La8SbAs4S3 (R-3m)

This crystal was derived from La8As5S3 (R-3m; itself a constructed crystal) by replacing 20% of the As by Sb in an ordered pattern.

How was it computed?
Structure relaxed by r2SCAN in a DFT program. Relaxed separately: PBEsol and the machine-learned potential MACE-MPA-0.

Computing times, on virtual CPUs of a shared AMD EPYC server
Method | k-points | One run
r2SCAN | 4×4×4 | 91 s on 1 CPU
PBEsol | 4×4×4 | 48 s on 1 CPU
MACE-MPA-0 | n/a | under 1 s on 1 CPU
One run is the wall time to compute the 16-atom cell from scratch, at fixed geometry with those k-points, plus any analysis of its bands, orbitals and charges, which differs between methods.

The formation energy's elemental references include the S8 molecule. The density of states is a broadened average over interpolated bands, and can be 20% or more from the value at the Fermi level itself.

Where are the atoms?
data_La8SbAs4S3
_symmetry_space_group_name_H-M 'R-3m'
_symmetry_Int_Tables_number 166
_cell_length_a 8.686
_cell_length_b 8.686
_cell_length_c 21.258
_cell_angle_alpha 90
_cell_angle_beta 90
_cell_angle_gamma 120
loop_
_atom_site_label
_atom_site_fract_x
_atom_site_fract_y
_atom_site_fract_z
S1 0 0.5 0
Sb1 0 0 0
As1 0 0 0.5
As2 0 0.5 0.5
La1 0 0 0.2495
La2 0.1703 0.3405 0.085

What is known of its stability?
At 0 K, MACE-MPA-0 finds no imaginary vibration at the zone centre. Its r2SCAN energy of mixing from La8As5S3 and La8Sb5S3 in the R-3m structure is +13 meV/atom.

What does the calculation predict?
Property | Method and value
Formation energy (eV/atom) | r2SCAN gives −2.043, PBEsol gives −1.769, MACE-MPA-0 gives −1.770
Volume per atom (Å³) | r2SCAN gives 28.94, PBEsol gives 27.72, MACE-MPA-0 gives 28.73
Bulk modulus (GPa) | r2SCAN gives 71, PBEsol gives 74, MACE-MPA-0 gives 67
Density of states within 0.4 eV of E_F (states/eV per atom) | r2SCAN gives 0.35, PBEsol gives 0.36
Shear modulus (GPa) | r2SCAN gives 42, PBEsol gives 42, MACE-MPA-0 gives 39

It has no band gap in r2SCAN.